Relaxed structures from a DFT study of SiCl2F adsorbed on Si-terminated CoSi2(111)

They can include metastable forms and reference structures, such as a clean host or a free molecule. Learned potentials proposed many of the starting structures, and made any amorphous part.

A slab (Cl2Co36FSi73), relaxed in rev-vdW-DF2 with the first 54 atoms held:
112
Lattice="11.3475 0 0 -5.6737 9.8272 0 0 0 27.5" pbc="T T F"
Si 0 2.184 6
Si 3.783 2.184 6
Si 7.565 2.184 6
Si -1.891 5.46 6
Si 1.891 5.46 6
Si 5.674 5.46 6
Si -3.782 8.735 6
Si 0 8.735 6
Si 3.783 8.735 6
Co 1.891 1.092 6.772
Co 5.674 1.092 6.772
Co 9.456 1.092 6.772
Co 0 4.368 6.772
Co 3.783 4.368 6.772
Co 7.565 4.368 6.772
Co -1.891 7.643 6.772
Co 1.891 7.643 6.772
Co 5.674 7.643 6.772
Si 0 0 7.544
Si 3.783 0 7.544
Si 7.565 0 7.544
Si -1.891 3.276 7.544
Si 1.891 3.276 7.544
Si 5.674 3.276 7.544
Si -3.783 6.552 7.544
Si 0 6.552 7.544
Si 3.783 6.552 7.544
Si 1.891 1.092 9.088
Si 5.674 1.092 9.088
Si 9.456 1.092 9.088
Si 0 4.368 9.088
Si 3.783 4.368 9.088
Si 7.565 4.368 9.088
Si -1.891 7.643 9.088
Si 1.891 7.643 9.088
Si 5.674 7.643 9.088
Co 0 0 9.861
Co 3.783 0 9.861
Co 7.565 0 9.861
Co -1.891 3.276 9.861
Co 1.891 3.276 9.861
Co 5.674 3.276 9.861
Co -3.783 6.552 9.861
Co 0 6.552 9.861
Co 3.783 6.552 9.861
Si 0 2.184 10.633
Si 3.783 2.184 10.633
Si 7.565 2.184 10.633
Si -1.891 5.46 10.633
Si 1.891 5.46 10.633
Si 5.674 5.46 10.633
Si -3.782 8.735 10.633
Si 0 8.735 10.633
Si 3.783 8.735 10.633
Si -1.855 3.256 12.188
Si 1.928 3.258 12.191
Si 5.708 3.256 12.191
Si -3.761 6.522 12.197
Si 0.047 6.523 12.197
Si 3.816 6.528 12.191
Si -5.637 9.807 12.188
Si -1.857 9.823 12.196
Si 1.926 9.806 12.187
Co 0.034 2.164 12.927
Co 7.599 2.165 12.926
Co -1.858 5.44 12.931
Co -3.749 8.715 12.931
Co 0.032 8.715 12.928
Co 3.817 8.716 12.927
Co 3.815 2.188 12.959
Co 1.942 5.43 12.961
Co 5.687 5.429 12.957
Si 1.919 1.077 13.707
Si 5.702 1.078 13.702
Si 9.485 1.076 13.699
Si 0.029 4.349 13.708
Si 7.59 4.35 13.708
Si -1.864 7.627 13.705
Si 1.921 7.627 13.703
Si 5.7 7.625 13.708
Si 3.811 4.352 13.798
Si 0.013 2.157 15.234
Si 7.612 2.157 15.232
Si -1.863 5.44 15.248
Si -3.757 8.719 15.246
Si 0.029 8.718 15.243
Si 3.812 8.739 15.233
Si 3.809 2.187 15.282
Si 1.935 5.433 15.283
Si 5.688 5.435 15.277
Co 1.917 1.079 16.005
Co 5.703 1.077 15.996
Co 9.484 1.077 16.005
Co 0.029 4.348 16.007
Co 7.59 4.349 16.008
Co -1.865 7.627 16.007
Co 1.92 7.629 15.997
Co 5.697 7.626 16.008
Co 3.811 4.353 16.271
Si 1.857 3.228 16.694
Si 5.756 3.225 16.678
Si -1.87 3.26 16.704
Si -3.757 6.541 16.688
Si 0.016 6.542 16.684
Si 3.803 6.607 16.678
Si -5.652 9.815 16.703
Si -1.869 9.809 16.68
Si 1.914 9.816 16.698
Si 3.851 4.383 18.56
F 5.144 5.135 19.183
Cl 3.913 2.529 19.527
Cl 2.27 5.353 19.526

A slab (Cl2Co36FSi73), relaxed in rev-vdW-DF2 with the first 54 atoms held:
112
Lattice="11.3475 0 0 -5.6737 9.8272 0 0 0 27.5" pbc="T T F"
Si 0 2.184 6
Si 3.783 2.184 6
Si 7.565 2.184 6
Si -1.891 5.46 6
Si 1.891 5.46 6
Si 5.674 5.46 6
Si -3.782 8.735 6
Si 0 8.735 6
Si 3.783 8.735 6
Co 1.891 1.092 6.772
Co 5.674 1.092 6.772
Co 9.456 1.092 6.772
Co 0 4.368 6.772
Co 3.783 4.368 6.772
Co 7.565 4.368 6.772
Co -1.891 7.643 6.772
Co 1.891 7.643 6.772
Co 5.674 7.643 6.772
Si 0 0 7.544
Si 3.783 0 7.544
Si 7.565 0 7.544
Si -1.891 3.276 7.544
Si 1.891 3.276 7.544
Si 5.674 3.276 7.544
Si -3.783 6.552 7.544
Si 0 6.552 7.544
Si 3.783 6.552 7.544
Si 1.891 1.092 9.088
Si 5.674 1.092 9.088
Si 9.456 1.092 9.088
Si 0 4.368 9.088
Si 3.783 4.368 9.088
Si 7.565 4.368 9.088
Si -1.891 7.643 9.088
Si 1.891 7.643 9.088
Si 5.674 7.643 9.088
Co 0 0 9.861
Co 3.783 0 9.861
Co 7.565 0 9.861
Co -1.891 3.276 9.861
Co 1.891 3.276 9.861
Co 5.674 3.276 9.861
Co -3.783 6.552 9.861
Co 0 6.552 9.861
Co 3.783 6.552 9.861
Si 0 2.184 10.633
Si 3.783 2.184 10.633
Si 7.565 2.184 10.633
Si -1.891 5.46 10.633
Si 1.891 5.46 10.633
Si 5.674 5.46 10.633
Si -3.782 8.735 10.633
Si 0 8.735 10.633
Si 3.783 8.735 10.633
Si -1.873 3.247 12.196
Si 1.935 3.25 12.197
Si 5.703 3.254 12.191
Si -3.751 6.532 12.187
Si 0.033 6.549 12.196
Si 3.813 6.532 12.187
Si -5.643 9.809 12.187
Si -1.858 9.811 12.191
Si 1.921 9.809 12.191
Co 0.029 2.166 12.932
Co -1.86 5.441 12.927
Co 1.921 5.442 12.932
Co 5.702 5.442 12.927
Co -3.754 8.718 12.927
Co 3.811 8.718 12.927
Co 3.828 2.157 12.958
Co 7.573 2.155 12.959
Co 0.029 8.742 12.959
Si 1.916 1.075 13.708
Si 9.477 1.075 13.707
Si 0.024 4.353 13.704
Si 3.809 4.353 13.709
Si 7.587 4.352 13.7
Si -1.867 7.63 13.701
Si 1.916 7.632 13.707
Si 5.697 7.629 13.698
Si 5.696 1.078 13.797
Si 0.024 2.167 15.248
Si -1.868 5.445 15.242
Si 1.917 5.445 15.248
Si 5.696 5.466 15.233
Si -3.778 8.711 15.233
Si 3.821 8.712 15.232
Si 3.818 2.162 15.277
Si 7.571 2.159 15.282
Si 0.023 8.741 15.282
Co 1.915 1.076 16.008
Co 9.475 1.075 16.005
Co 0.022 4.354 16.007
Co 3.807 4.353 16.009
Co 7.584 4.355 15.995
Co -1.872 7.631 15.995
Co 1.914 7.633 16.004
Co 5.693 7.631 16.004
Co 5.692 1.08 16.271
Si -1.871 3.268 16.679
Si 1.902 3.268 16.693
Si 5.694 3.334 16.677
Si -3.767 6.541 16.696
Si 0.015 6.536 16.679
Si 3.8 6.543 16.703
Si -5.659 9.814 16.703
Si -1.933 9.778 16.677
Si 1.966 9.783 16.693
Si 5.644 1.107 18.56
F 4.341 1.838 19.186
Cl 7.212 2.101 19.524
Cl -0.061 9.077 19.523

A slab (Cl2Co36FSi73), relaxed in rev-vdW-DF2 with the first 54 atoms held:
112
Lattice="11.3475 0 0 -5.6737 9.8272 0 0 0 27.5" pbc="T T F"
Si 0 2.184 6
Si 3.783 2.184 6
Si 7.565 2.184 6
Si -1.891 5.46 6
Si 1.891 5.46 6
Si 5.674 5.46 6
Si -3.782 8.735 6
Si 0 8.735 6
Si 3.783 8.735 6
Co 1.891 1.092 6.772
Co 5.674 1.092 6.772
Co 9.456 1.092 6.772
Co 0 4.368 6.772
Co 3.783 4.368 6.772
Co 7.565 4.368 6.772
Co -1.891 7.643 6.772
Co 1.891 7.643 6.772
Co 5.674 7.643 6.772
Si 0 0 7.544
Si 3.783 0 7.544
Si 7.565 0 7.544
Si -1.891 3.276 7.544
Si 1.891 3.276 7.544
Si 5.674 3.276 7.544
Si -3.783 6.552 7.544
Si 0 6.552 7.544
Si 3.783 6.552 7.544
Si 1.891 1.092 9.088
Si 5.674 1.092 9.088
Si 9.456 1.092 9.088
Si 0 4.368 9.088
Si 3.783 4.368 9.088
Si 7.565 4.368 9.088
Si -1.891 7.643 9.088
Si 1.891 7.643 9.088
Si 5.674 7.643 9.088
Co 0 0 9.861
Co 3.783 0 9.861
Co 7.565 0 9.861
Co -1.891 3.276 9.861
Co 1.891 3.276 9.861
Co 5.674 3.276 9.861
Co -3.783 6.552 9.861
Co 0 6.552 9.861
Co 3.783 6.552 9.861
Si 0 2.184 10.633
Si 3.783 2.184 10.633
Si 7.565 2.184 10.633
Si -1.891 5.46 10.633
Si 1.891 5.46 10.633
Si 5.674 5.46 10.633
Si -3.782 8.735 10.633
Si 0 8.735 10.633
Si 3.783 8.735 10.633
Si -1.859 3.258 12.194
Si 1.924 3.257 12.19
Si 5.707 3.257 12.193
Si -3.752 6.533 12.177
Si 0.031 6.532 12.194
Si 3.817 6.53 12.193
Si -5.639 9.808 12.193
Si -1.859 9.808 12.193
Si 1.925 9.808 12.188
Co 0.031 2.167 12.943
Co 3.811 2.168 12.944
Co 7.594 2.159 12.93
Co 1.921 5.441 12.944
Co 0.036 8.722 12.929
Co 3.807 8.72 12.928
Co -1.863 5.442 12.951
Co 5.703 5.44 12.95
Co -3.752 8.719 12.951
Si 1.915 1.08 13.711
Si 5.698 1.077 13.711
Si 9.481 1.077 13.709
Si 7.589 4.347 13.692
Si 0.026 4.353 13.709
Si 3.806 4.353 13.713
Si -1.861 7.632 13.691
Si 1.916 7.629 13.709
Si 5.693 7.632 13.69
Si 7.589 2.156 15.241
Si 0.036 8.727 15.24
Si 3.796 8.726 15.242
Si 0.023 2.168 15.26
Si 3.811 2.168 15.262
Si -1.868 5.446 15.277
Si 1.917 5.448 15.262
Si 5.7 5.446 15.275
Si -3.758 8.72 15.277
Co 1.914 1.079 16.017
Co 5.702 1.075 16.018
Co 9.474 1.075 16.015
Co 7.587 4.333 15.975
Co 0.023 4.354 16.013
Co 3.806 4.354 16.019
Co -1.85 7.641 15.974
Co 1.914 7.636 16.015
Co 5.679 7.639 15.972
Si -1.877 3.259 16.673
Si 1.908 3.266 16.687
Si 5.696 3.258 16.677
Si -3.76 6.543 16.674
Si 0.021 6.548 16.674
Si 3.797 6.548 16.678
Si -5.663 9.816 16.674
Si -1.865 9.816 16.675
Si 1.909 9.817 16.709
Si 7.533 6.503 19.008
F 6.22 5.742 19.529
Cl -2.203 5.513 19.827
Cl -3.875 8.393 19.826
